Relaxed surfaces of NaNdGa4Se8 (Fddd)

Miller indices refer to the conventional cell with roughly a = 12.7 Å, b = 21.0 Å, c = 21.0 Å. A slab's termination, or an adsorbate's site, needn't be the most stable one. Unless it was free, the lattice is the bulk crystal's, which may come from another functional.

A (121) slab (48 Ga, 12 Na, 12 Nd and 96 Se atoms), relaxed in r2SCAN+rVV10 with the first 56 atoms held:
168
Lattice="12.2893 0 0 0.8394 30.2554 0 0 0 27.9366" pbc="T T F"
Se 4.504 7.792 12.601
Se 1.62 10.445 12.617
Se 11.055 22.894 12.612
Se 2.039 25.538 12.581
Se 10.662 7.698 12.678
Se 4.923 22.813 12.703
Se 8.243 25.355 12.722
Se 7.823 10.299 12.795
Ga 3.299 2.304 13.122
Ga 9.444 2.322 13.141
Ga 5.499 9.939 13.144
Ga 8.794 17.445 13.055
Ga 2.649 17.517 13.13
Ga 5.919 24.995 13.069
Se 5.719 2.153 13.216
Se 6.369 17.338 13.197
Se 12.513 17.372 13.232
Se 11.863 2.224 13.289
Se 2.815 4.675 13.409
Se 9.055 4.689 13.395
Se 3.347 19.828 13.371
Se 9.362 19.778 13.419
Ga 12.192 9.233 13.737
Ga 12.612 24.378 13.755
Na 5.935 5.181 13.918
Na 9.637 27.873 13.918
Nd 12.079 5.23 13.968
Na 3.072 12.842 14.018
Nd 9.217 12.794 13.968
Nd 6.355 20.358 13.968
Na 12.499 20.406 14.018
Nd 3.492 27.921 13.968
Ga 9.104 8.791 14.2
Ga 9.524 23.901 14.181
Se 6.193 13.349 14.528
Se 12.241 13.334 14.542
Se 12.774 28.501 14.518
Se 9.433 15.8 14.647
Se 6.499 28.451 14.566
Se 2.639 0.686 14.74
Se 8.783 0.651 14.704
Se 3.289 15.871 14.721
Ga 6.358 0.506 14.806
Ga 3.508 8.084 14.793
Ga 5.708 15.72 14.814
Ga 11.853 15.702 14.796
Ga 0.214 0.579 14.881
Ga 3.927 23.284 14.868
Se 1.184 7.725 15.142
Se 1.604 22.924 15.215
Se 4.924 25.466 15.233
Se 7.388 7.579 15.32
Se 4.503 10.232 15.336
Se 10.635 10.325 15.259
Se 11.081 25.385 15.324
Se 7.807 22.741 15.355
Se 0.91 15.036 7.921
Se 7.879 11.766 8.609
Se 10.923 14.781 8.69
Se 8.353 26.688 8.739
Se 4.804 14.192 8.807
Se 2.213 26.654 8.818
Se 1.646 11.518 8.911
Se 5.454 29.363 8.944
Se 12.266 23.648 9.073
Se 5.765 8.549 9.205
Se 12.496 8.567 9.328
Ga 2.544 13.721 9.35
Se 2.97 6.073 9.359
Se 9.251 6.24 9.399
Se 3.12 21.311 9.356
Se 9.307 21.264 9.441
Ga 10.193 28.557 9.442
Se 6.608 23.762 9.478
Ga 5.261 6.408 9.747
Ga 0.819 21.645 9.683
Ga 9.429 12.995 9.918
Ga 7.028 21.596 9.89
Ga 3.601 28.203 9.897
Ga 11.48 6.671 10.027
Na 8.615 9.204 10.038
Ga 6.226 12.698 10.117
Na 3.608 24.237 10.104
Nd 9.56 24.344 10.195
Ga 6.981 27.866 10.229
Nd 2.971 9.106 10.257
Na 6.078 16.399 10.369
Nd 12.442 16.596 10.373
Nd 5.977 1.328 10.484
Na 12.072 1.321 10.514
Se 2.911 2.145 10.705
Se 8.964 2.172 10.718
Se 6.197 4.488 10.702
Se 3.146 17.311 10.735
Se 9.44 17.311 10.712
Se 12.382 19.686 10.81
Se 6.19 19.646 10.879
Ga 1.021 26.94 10.9
Ga 2.358 4.505 11.034
Ga 8.625 4.589 10.973
Se 12.22 4.609 10.966
Ga 0.64 11.985 11.042
Ga 3.736 19.697 10.983
Ga 9.975 19.669 11.069
Se 11.015 26.807 11.252
Se 10.634 11.616 11.443
Se 7.86 14.108 11.412
Se 4.602 11.506 11.493
Se 1.581 14.174 11.544
Se 5.141 26.798 11.518
Se 2.098 29.146 11.515
Se 8.266 29.384 11.515
Se 7.426 3.849 16.393
Se 4.405 6.517 16.444
Se 1.581 18.895 16.422
Se 7.749 19.133 16.422
Se 4.706 21.481 16.419
Se 1.147 3.916 16.525
Se 10.663 6.407 16.493
Se 11.121 21.472 16.684
Ga 8.367 6.039 16.894
Ga 6.649 13.519 16.902
Ga 12.161 28.61 16.868
Ga 0.382 13.434 16.963
Se 9.077 13.415 16.971
Ga 8.825 21.339 17.036
Ga 6.111 28.582 16.954
Se 3.657 28.633 17.058
Se 9.754 28.593 17.126
Se 5.861 0.713 17.201
Se 11.856 0.712 17.225
Se 2.81 13.536 17.235
Se 6.097 15.878 17.231
Se 12.333 15.852 17.218
Na 9.224 16.702 17.423
Nd 3.031 16.695 17.453
Nd 8.855 1.427 17.564
Na 2.929 1.625 17.568
Nd 6.036 8.917 17.68
Ga 2.866 20.413 17.707
Nd 12.576 23.935 17.741
Ga 2.782 5.325 17.82
Na 6.239 24.042 17.833
Na 0.392 8.82 17.899
Ga 9.816 11.353 17.91
Ga 11.868 5.029 18.019
Ga 6.246 20.076 18.04
Ga 2.819 26.682 18.047
Ga 3.746 11.616 18.19
Ga 9.027 26.634 18.254
Se 12.046 11.783 18.538
Ga 11.943 19.722 18.494
Se 3.238 24.516 18.459
Se 12.829 27.015 18.496
Ga 6.463 4.303 18.587
Se 8.801 9.457 18.609
Se 6.037 11.95 18.578
Se 6.726 26.968 18.58
Se 3.242 9.475 18.731
Se 9.87 24.631 18.864
Se 7.361 6.506 19.025
Se 4.393 18.916 18.993
Se 4.203 3.832 19.13
Se 7.634 21.625 19.118
Se 10.373 3.243 19.247
Se 1.494 21.591 19.198
Se 1.128 6.258 19.328
Se 8.098 2.987 20.015

A (111) slab (32 Ga, 8 Na, 8 Nd and 64 Se atoms), relaxed in r2SCAN+rVV10 with the first 56 atoms held:
112
Lattice="12.2893 0 0 3.2822 11.8388 0 0 0 33.5088" pbc="T T F"
Se 7.345 8.696 12.613
Se 11.876 2.58 12.827
Se 13.548 8.614 12.828
Se 5.731 2.671 12.874
Ga 2.006 2.535 12.999
Ga 8.151 2.558 13.011
Nd 14.942 11.354 13.143
Na 8.797 11.415 13.175
Ga 11.224 8.385 13.273
Se 10.229 6.177 13.444
Se 2.395 0.21 13.515
Se 8.635 0.22 13.497
Se 4.097 6.113 13.547
Ga 5.628 7.905 14.061
Ga 2.54 7.634 14.641
Se 2.491 3.49 15.187
Se 8.539 3.481 15.205
Se 4.07 9.426 15.154
Se 10.228 9.362 15.258
Ga 9.233 7.154 15.429
Na 11.66 4.124 15.526
Nd 5.515 4.186 15.558
Ga 9.024 1.143 15.691
Ga 2.879 1.166 15.703
Se 11.444 1.029 15.828
Se 5.299 1.12 15.875
Se 6.909 6.925 15.874
Se 13.112 6.843 16.089
Se 10.207 6.155 17.42
Se 4.121 6.027 17.611
Se 2.219 0.082 17.718
Se 8.364 0.126 17.74
Ga 5.939 0.069 17.909
Na 5.515 8.795 17.941
Ga 15.365 11.816 17.861
Nd 11.66 8.856 17.973
Ga 1.798 5.796 18.055
Se 6.933 3.659 18.293
Se 8.653 9.581 18.309
Se 13.091 3.612 18.405
Se 14.667 9.549 18.371
Ga 8.49 5.431 18.903
Ga 5.402 5.114 19.459
Se 11.515 0.996 19.991
Se 13.091 6.933 19.956
Se 5.24 0.964 20.053
Se 6.96 6.886 20.068
Ga 12.095 4.749 20.306
Nd 2.233 1.688 20.388
Na 8.378 1.75 20.42
Ga 7.954 10.475 20.453
Ga 14.099 10.568 20.501
Se 5.529 10.419 20.621
Se 11.674 10.463 20.644
Se 9.771 4.518 20.75
Se 3.686 4.39 20.942
Se 2.497 4.663 7.418
Se 4.567 11.404 7.634
Se 10.723 10.978 7.843
Se 8.76 5.29 7.876
Ga 12.776 4.716 8.437
Se 13.852 8.653 8.407
Ga 6.658 4.813 8.517
Na 8.67 1.822 8.603
Nd 2.512 1.911 8.611
Se 11.804 2.568 8.717
Se 5.622 2.675 8.677
Se 7.396 8.661 8.795
Ga 3.002 10.48 9.1
Ga 8.915 10.459 9.2
Ga 12.232 9.995 9.475
Se 11.854 5.915 10.282
Se 5.726 5.981 10.362
Se 13.602 11.794 10.371
Se 4.203 0.093 10.451
Nd 8.803 6.677 10.62
Na 2.646 6.902 10.584
Ga 6.354 9.771 10.677
Ga 11.178 3.611 10.802
Ga 5.046 3.702 10.849
Se 8.77 3.601 10.983
Se 2.63 3.685 11.02
Se 10.448 9.291 11.063
Se 4.07 9.573 11.117
Se 12.957 3.586 22.334
Se 6.982 3.617 22.542
Se 8.579 9.417 22.511
Se 14.754 9.384 22.457
Ga 4.882 9.441 22.673
Ga 10.982 9.385 22.654
Na 2.271 6.315 22.904
Ga 4.678 3.501 23.002
Nd 8.363 6.299 22.951
Se 3.624 1.256 23.057
Se 5.346 7.111 23.134
Se 9.729 1.101 23.16
Se 11.505 7.056 23.205
Ga 11.171 2.863 23.825
Ga 2.199 2.604 24.417
Ga 8.044 2.604 24.537
Se 11.483 10.404 24.837
Nd 14.495 11.014 24.845
Se 3.54 4.447 24.905
Se 9.727 4.389 24.905
Se 5.312 10.399 24.902
Na 8.576 11.424 24.917
Ga 6.204 8.195 25.052
Ga 12.37 8.243 25.078
Se 12.588 1.832 25.578
Se 8.17 7.388 25.75
Se 6.745 1.7 26.116
Se 14.409 8.298 26.056

A (113) slab (32 Ga, 8 Na, 8 Nd and 64 Se atoms), relaxed in r2SCAN+rVV10:
112
Lattice="12.2854 0 0 2.4356 19.4087 0 0 0 28.7427" pbc="T T F"
Se 3.154 7.407 7.912
Na 7.232 12.372 7.885
Se 4.317 12.656 7.914
Se 4.443 16.912 8.265
Se 10.342 12.686 8.353
Se 12.605 9.668 8.474
Ga 5.484 7.307 8.558
Se 5.971 9.602 8.596
Ga 4.776 14.708 8.877
Se 7.4 15.305 8.899
Se 6.416 5.359 9.067
Nd 3.002 10.405 9.303
Ga 11.748 11.394 9.808
Ga 9.166 14.063 9.83
Ga 2.733 6.581 10.031
Na 10.957 7.767 10.739
Nd 5.956 17.226 10.687
Se 6.683 2.492 10.811
Ga 4.383 2.807 10.819
Ga 6.634 9.917 10.943
Se 13.766 12.383 10.928
Se 0.402 2.599 10.968
Se 9.436 5.095 11.113
Se 7.702 12.157 11.059
Se 8.962 17.916 11.144
Se 1.636 8.181 11.317
Se 4.394 14.72 11.342
Se 7.991 8.035 11.401
Se 2.904 17.766 11.44
Se 3.384 4.858 11.466
Se 3.484 0.832 11.711
Se 10.588 14.606 11.656
Ga 11.904 0.554 11.768
Ga 10.551 3.26 11.942
Se 9.565 0.987 11.983
Se 4.556 10.617 11.966
Se 10.758 10.629 11.978
Ga 5.581 12.804 11.988
Nd 6.67 5.356 12.067
Ga 5.921 0.579 12.156
Na 13.684 15.113 12.266
Ga 12.843 11.343 12.918
Ga 10.02 16.635 12.877
Ga 2.482 7.9 13.546
Na 1.686 3.246 13.649
Nd 9.318 12.784 13.739
Se 4.879 7.549 13.774
Ga 8.677 8.117 13.759
Se 6.012 17.436 13.82
Se 12.169 17.355 13.81
Ga 3.601 17.668 13.757
Se 11.028 7.581 13.939
Se 4.836 3.685 14.206
Se 11.039 3.455 14.341
Se 6.262 13.285 14.299
Se 12.263 13.258 14.314
Se 0.304 0.391 14.444
Se 6.589 0.418 14.428
Se 7.813 10.221 14.402
Se 1.731 9.991 14.537
Se 7.824 6.095 14.804
Se 2.99 15.648 14.923
Se 9.118 15.73 14.932
Nd 9.534 0.892 15.004
Ga 10.175 5.559 14.983
Se 1.687 6.127 14.968
Ga 5.401 15.416 14.986
Na 4.88 10.429 15.094
Ga 4.084 5.776 15.197
Ga 6.009 2.333 15.824
Ga 11.267 16.449 15.866
Na 7.603 17.971 16.477
Ga 12.931 13.097 16.587
Nd 12.182 8.32 16.675
Ga 0.986 0.872 16.755
Se 8.094 3.047 16.764
Se 2.011 3.059 16.777
Ga 8.301 10.416 16.801
Se 9.287 12.689 16.759
Se 3.082 12.844 17.032
Ga 6.948 13.122 16.975
Se 10.7 18.478 17.087
Se 10.861 5.641 17.342
Se 3.183 8.818 17.277
Se 6.098 15.319 17.303
Se 4.931 5.495 17.426
Se 4.608 18.365 17.401
Se 9.416 8.581 17.63
Se 12.325 15.169 17.599
Se 11.15 1.519 17.683
Se 5.086 1.292 17.815
Ga 12.218 3.759 17.8
Se 6.165 11.076 17.775
Ga 2.184 10.869 17.924
Se 12.169 11.183 17.931
Na 7.895 5.909 18.004
Nd 3.046 15.859 18.056
Ga 3.834 7.095 18.712
Ga 7.103 2.282 18.935
Ga 12.122 19.022 18.912
Nd 3.565 3.271 19.44
Se 12.436 8.317 19.676
Se 13.887 17.78 19.844
Ga 4.226 18.376 19.866
Se 0.595 4.074 20.147
Ga 1.082 6.369 20.185
Se 6.247 4.008 20.269
Se 8.51 0.99 20.389
Se 4.559 16.172 20.478
Se 2.25 1.02 20.829
Se 3.413 6.269 20.83
Na 11.62 1.304 20.858

A (120) slab (48 Ga, 12 Na, 12 Nd and 96 Se atoms), relaxed in r2SCAN+rVV10:
168
Lattice="19.5609 0 0 8.2433 17.7392 0 0 0 27.9588" pbc="T T F"
Se 17.836 9.613 7.65
Se 6.36 12.198 7.769
Se 12.232 17.66 7.803
Se 11.629 3.616 7.986
Se 23.417 8.951 8.362
Se 17.705 17.709 8.45
Se 13.848 8.607 8.506
Se 8.056 17.301 8.504
Ga 12.903 15.622 8.811
Na 20.416 9.381 8.912
Se 15.106 15.169 8.946
Na 6.604 0.699 9.061
Ga 10.023 5.017 9.056
Se 20.698 6.358 9.103
Ga 16.263 8.918 9.064
Se 24.62 15.853 9.12
Ga 10.562 1.878 9.236
Se 10.83 7.103 9.231
Ga 24.555 10.923 9.155
Nd 7.502 14.336 9.167
Ga 10.326 17.534 9.193
Nd 13.494 5.804 9.337
Ga 18.555 5.686 9.452
Se 18.635 3.34 9.748
Se 6.614 6.595 9.686
Ga 22.894 14.489 9.733
Se 10.827 14.985 9.772
Se 20.788 15.526 9.8
Se 16.437 6.539 9.853
Se 12.988 12.115 9.869
Se 8.523 3.478 9.985
Se 22.619 12.201 10.017
Ga 4.738 8.005 10.346
Se 14.525 3.045 10.412
Se 4.586 3.037 10.516
Se 8.854 11.824 10.489
Se 18.53 12.004 10.457
Ga 13.454 9.835 10.553
Ga 17.764 17.364 10.839
Ga 6.349 4.664 10.945
Na 8.568 8.569 10.943
Ga 27.399 17.676 10.926
Ga 11.015 12.778 11.001
Nd 15.696 13.071 11.031
Na 22.673 17.63 10.976
Nd 21.335 4.247 11.066
Se 1.778 1.005 11.242
Ga 19.64 14.019 11.223
Ga 16.827 2.986 11.26
Se 5.79 10.006 11.321
Se 15.712 10.04 11.306
Se 11.35 1.202 11.384
Se 7.601 0.776 11.83
Se 21.302 9.709 11.886
Se 8.083 15.448 11.906
Se 17.219 0.734 12.035
Se 3.658 6.527 11.983
Se 11.579 9.443 12.043
Se 17.685 15.29 11.954
Se 13.734 6.423 12.125
Ga 19.448 11.145 12.535
Se 13.724 14.942 12.526
Ga 14.163 4.049 12.613
Se 9.569 6.029 12.586
Se 19.385 6.061 12.592
Se 23.491 14.891 12.611
Na 16.546 7.413 12.884
Ga 21.261 7.583 12.931
Nd 23.387 11.764 12.899
Ga 8.638 11.94 12.896
Ga 4.746 2.775 12.955
Nd 9.453 2.955 13.024
Ga 11.64 7.211 12.957
Na 10.804 16.232 13.102
Se 6.647 4.242 13.304
Se 16.472 4.155 13.348
Se 20.587 13.121 13.313
Ga 25.791 15.006 13.322
Ga 14.741 17.011 13.305
Se 10.776 13.031 13.385
Se 2.771 3.814 13.908
Se 8.785 9.73 13.881
Se 4.609 0.627 13.978
Se 14.435 0.732 13.987
Se 6.65 12.721 13.971
Se 16.477 12.826 13.981
Se 12.301 3.723 14.078
Se 18.315 9.638 14.05
Se 0.498 0.332 14.646
Se 10.31 0.422 14.574
Se 4.614 9.298 14.611
Ga 23.099 16.186 14.637
Se 14.439 9.211 14.655
Ga 14.588 14.181 14.653
Nd 11.633 10.498 14.935
Na 18.525 14.96 14.857
Ga 19.386 5.87 15.028
Ga 9.445 6.241 15.002
Ga 16.339 10.678 15.004
Ga 12.447 1.513 15.063
Nd 17.26 1.689 15.059
Na 4.54 6.04 15.075
Ga 6.922 9.404 15.345
Se 25.399 16.301 15.348
Ga 1.638 2.308 15.424
Se 11.517 7.424 15.373
Se 21.262 7.391 15.367
Se 15.605 16.249 15.433
Se 7.352 7.03 15.833
Se 9.506 4.01 15.916
Se 23.427 12.719 15.924
Se 17.428 6.926 15.976
Se 11.644 15.901 16.005
Se 19.345 3.744 16.073
Se 13.485 12.677 16.129
Se 21.246 15.744 16.053
Se 15.295 3.447 16.637
Se 9.736 12.251 16.575
Se 5.373 3.413 16.653
Ga 23.819 10.467 16.699
Se 19.308 12.447 16.717
Ga 9.689 17.172 16.735
Nd 5.389 0.381 16.928
Nd 19.312 9.206 16.893
Ga 10.071 0.675 16.957
Na 12.518 4.884 17.016
Ga 14.737 8.788 17.014
Ga 21.49 13.516 17.033
Na 6.656 13.561 16.982
Ga 11.565 13.828 17.12
Ga 7.631 3.617 17.406
Se 16.5 10.416 17.443
Se 2.556 1.449 17.502
Se 12.231 1.628 17.47
Se 6.561 10.408 17.547
Ga 16.348 5.448 17.613
Se 18.028 1.252 17.942
Se 12.562 9.975 17.974
Se 8.098 1.338 18.09
Se 4.649 6.914 18.106
Se 22.012 10.113 18.211
Se 8.541 15.666 18.159
Se 18.501 16.206 18.187
Ga 25.996 16.702 18.226
Se 14.472 6.857 18.273
Ga 22.092 7.767 18.507
Nd 7.591 7.649 18.622
Se 10.255 6.35 18.728
Ga 10.524 11.574 18.723
Ga 16.092 2.53 18.804
Ga 19.003 13.658 18.766
Se 24.27 15.339 18.839
Nd 21.826 16.856 18.792
Ga 4.823 4.535 18.895
Se 19.949 7.094 18.856
Ga 11.063 8.436 18.903
Na 14.481 12.753 18.898
Na 20.23 4.072 19.047
Se 14.222 16.023 19.013
Ga 16.426 15.57 19.148
Se 7.237 4.846 19.453
Se 11.624 13.483 19.509
Se 21.273 13.891 19.455
Se 17.229 4.502 19.597
Se 9.456 9.836 19.973
Se 14.726 1.254 20.19
Se 17.097 13.532 20.156
Se 3.249 3.84 20.308

A (313) slab (48 Ga, 12 Na, 12 Nd and 96 Se atoms), relaxed in r2SCAN+rVV10 with the first 66 atoms held:
168
Lattice="12.2893 0 0 3.2822 32.0142 0 0 0 26.1122" pbc="T T F"
Se 10.662 13.262 11.004
Se 9.001 20.39 11.14
Se 7.764 25.757 11.111
Se 7.328 4.475 11.208
Se 2.856 20.491 11.157
Se 13.968 25.693 11.332
Se 1.243 4.41 11.429
Se 6.151 9.677 11.383
Se 12.296 9.777 11.401
Se 9.072 0.887 11.547
Se 10.635 16.906 11.536
Se 2.797 0.875 11.615
Ga 2.426 9.71 11.565
Ga 8.571 9.685 11.561
Ga 9.104 15.042 11.587
Na 5.935 1.736 11.728
Nd 12.079 1.667 11.717
Se 4.503 16.876 11.654
Ga 11.644 25.606 11.825
Ga 3.508 14.822 12.483
Nd 5.935 6.849 12.61
Na 12.079 6.918 12.621
Se 2.91 7.628 12.734
Se 4.49 23.641 12.697
Ga 6.048 25.514 12.743
Ga 5.511 30.792 12.699
Ga 11.656 30.894 12.717
Se 8.959 7.624 12.753
Se 10.648 23.63 12.818
Se 10.627 4.156 12.905
Se 9.231 30.838 12.885
Se 15.376 30.789 12.876
Se 13.473 14.738 12.977
Se 4.541 4.143 13.136
Se 7.388 14.725 13.207
Se 5.921 20.106 13.236
Se 12.065 20.057 13.227
Se 10.649 27.264 13.294
Se 2.815 11.252 13.379
Se 9.055 11.256 13.359
Ga 9.64 20 13.396
Ga 3.496 20.103 13.413
Ga 2.959 25.38 13.369
Se 4.517 27.253 13.415
Na 5.935 11.962 13.491
Nd 12.079 12.031 13.503
Ga 2.217 4.059 13.629
Ga 9.652 25.288 14.287
Na 12.079 17.144 14.384
Nd 5.935 17.213 14.396
Se 1.222 2.005 14.458
Ga 8.91 3.838 14.525
Ga 3.299 9.17 14.547
Se 2.928 18.005 14.497
Se 7.379 1.975 14.576
Ga 9.444 9.196 14.552
Se 8.942 17.993 14.566
Se 5.719 9.103 14.712
Se 11.863 9.204 14.729
Se 4.482 14.47 14.683
Se 7.328 25.202 14.78
Se 10.686 14.406 14.904
Se 13.532 25.137 15.001
Se 6.151 30.404 14.955
Se 12.296 30.504 14.973
Se 7.353 5.619 15.108
Se 9.352 20.471 7.356
Se 3.269 21.557 7.517
Se 1.515 5.079 7.598
Se 5.756 11.995 7.731
Se 4.507 15.535 7.708
Se 13.836 28.259 7.653
Se 12.508 12.039 7.796
Se 7.789 27.942 8.069
Ga 11.379 20.802 8.302
Ga 5.274 20.963 8.332
Na 8.448 12.771 8.546
Nd 2.953 13.091 8.513
Ga 11.886 4.92 8.836
Se 4.384 25.739 8.836
Na 4.048 28.798 8.85
Se 4.352 2.826 9.04
Se 13.697 15.48 9.146
Na 3.08 17.824 9.125
Se 6.132 18.872 9.075
Ga 6.555 26.368 9.129
Se 12.265 18.834 9.22
Se 10.615 2.943 9.286
Se 3 10.014 9.286
Se 9.249 10.095 9.3
Ga 5.297 10.48 9.345
Nd 9.219 18.197 9.273
Se 9.214 31.256 9.317
Ga 11.499 10.836 9.423
Ga 12.932 27.21 9.355
Se 15.485 31.674 9.4
Se 7.841 15.514 9.535
Ga 5.672 4.605 9.592
Ga 2.79 4.654 9.551
Se 10.836 26.116 9.594
Se 10.571 6.612 9.741
Se 12.274 22.537 9.664
Se 4.442 6.544 9.791
Ga 5.383 15.36 9.855
Se 6.202 22.513 9.865
Nd 3.235 23.318 9.934
Na 9.264 23.241 10.167
Ga 13.411 31.232 10.152
Ga 7.138 31.31 10.187
Nd 9.191 28.537 10.608
Ga 9.673 4.642 10.717
Ga 12.264 15.098 10.88
Se 12.255 29.31 10.938
Se 4.591 13.298 10.98
Ga 6.566 20.371 10.985
Ga 12.755 20.493 10.984
Se 6.185 29.257 10.974
Se 1.134 5.582 15.132
Se 2.823 21.638 15.139
Ga 8.541 30.402 15.129
Ga 14.731 30.523 15.127
Ga 5.751 3.782 15.232
Se 9.041 21.584 15.174
Ga 8.341 14.239 15.395
Nd 12.106 22.357 15.504
Ga 14.158 19.585 15.925
Na 12.032 27.654 15.945
Ga 7.886 19.662 15.96
Nd 5.772 27.576 16.178
Se 15.094 28.381 16.247
Ga 12.632 3.521 16.257
Se 1.283 12.336 16.321
Se 7.443 12.269 16.371
Se 9.022 28.357 16.448
Ga 12.342 14.275 16.52
Se 10.461 24.778 16.518
Se 10.173 3.367 16.577
Ga 2.935 14.226 16.562
Ga 6.515 8.044 16.689
Se 5.812 19.22 16.712
Nd 8.795 0.683 16.84
Ga 12.718 8.4 16.768
Se 8.765 8.786 16.813
Se 2.725 8.866 16.827
Se 7.4 15.937 16.826
Se 12.083 19.638 16.795
Ga 8.364 23.684 16.757
Se 5.75 0.046 16.892
Se 11.882 0.008 17.037
Na 2.645 1.057 16.987
Se 4.317 3.4 16.966
Ga 14.742 24.527 16.983
Se 13.662 16.054 17.072
Ga 6.128 13.961 17.277
Na 4.959 22.097 17.262
Se 4.623 25.155 17.276
Nd 2.772 5.79 17.6
Na 9.567 6.11 17.567
Ga 3.733 29.931 17.78
Ga 9.918 30.093 17.81
Se 13.507 22.952 18.043
Se 5.506 6.841 18.316
Se 1.218 3.345 18.405
Se 12.258 6.885 18.381
Se 4.21 13.801 18.514
Se 7.46 22.635 18.459
Se 5.738 29.338 18.596
Se 11.944 30.424 18.756

A (010) slab (16 Ga, 4 Na, 4 Nd and 32 Se atoms), relaxed in r2SCAN+rVV10 with the first 12 atoms held:
56
Lattice="12.2893 0 0 -5.725 10.8744 0 0 0 26.0364" pbc="T T F"
Se 7.785 2.645 12.22
Se 1.628 2.766 12.23
Se -1.208 8.109 12.23
Se 4.924 8.23 12.22
Na 3.072 0 12.949
Nd 9.217 0 13.018
Nd 0.21 5.437 13.018
Na 6.355 5.437 13.088
Se 6.21 0.035 13.816
Se -2.815 5.447 13.806
Se 3.234 5.427 13.806
Se 6.499 10.84 13.816
Na 0.21 5.437 8.261
Se 1.528 2.777 8.472
Se 7.782 2.88 8.525
Se 4.927 7.995 8.525
Se -1.108 8.097 8.472
Nd 6.355 5.437 8.565
Se 4.479 0.916 10.19
Se -4.059 9.959 10.19
Se 10.657 0.73 10.319
Ga 3.087 2.83 10.274
Ga -2.667 8.045 10.274
Se 2.052 10.144 10.319
Ga 6.745 1.455 10.356
Ga 0.097 2.367 10.38
Ga 0.322 8.508 10.38
Ga 5.964 9.419 10.356
Ga 8.798 3.912 10.484
Se -1.209 4.427 10.531
Se 1.629 6.448 10.531
Ga 3.911 6.963 10.484
Se 4.741 4.625 10.633
Se 7.968 6.25 10.633
Se 6.092 3.578 15.41
Se 6.617 7.296 15.41
Se 0.01 3.691 15.562
Ga 3.62 3.864 15.607
Ga 9.895 3.88 15.574
Ga -3.2 7.011 15.607
Ga 2.814 6.995 15.574
Se 0.41 7.183 15.562
Ga 0.691 1.362 15.706
Se 9.261 1.624 15.688
Se 3.448 9.25 15.688
Ga -0.271 9.512 15.706
Ga 6.89 1.268 15.774
Se 3.066 1.624 15.789
Se -2.646 9.251 15.789
Ga 5.819 9.606 15.774
Nd 6.355 5.437 17.394
Se 9.316 5.371 17.513
Se 3.393 5.504 17.513
Se -0.017 0.047 17.565
Se 0.437 10.827 17.565
Na 0.21 5.437 17.803
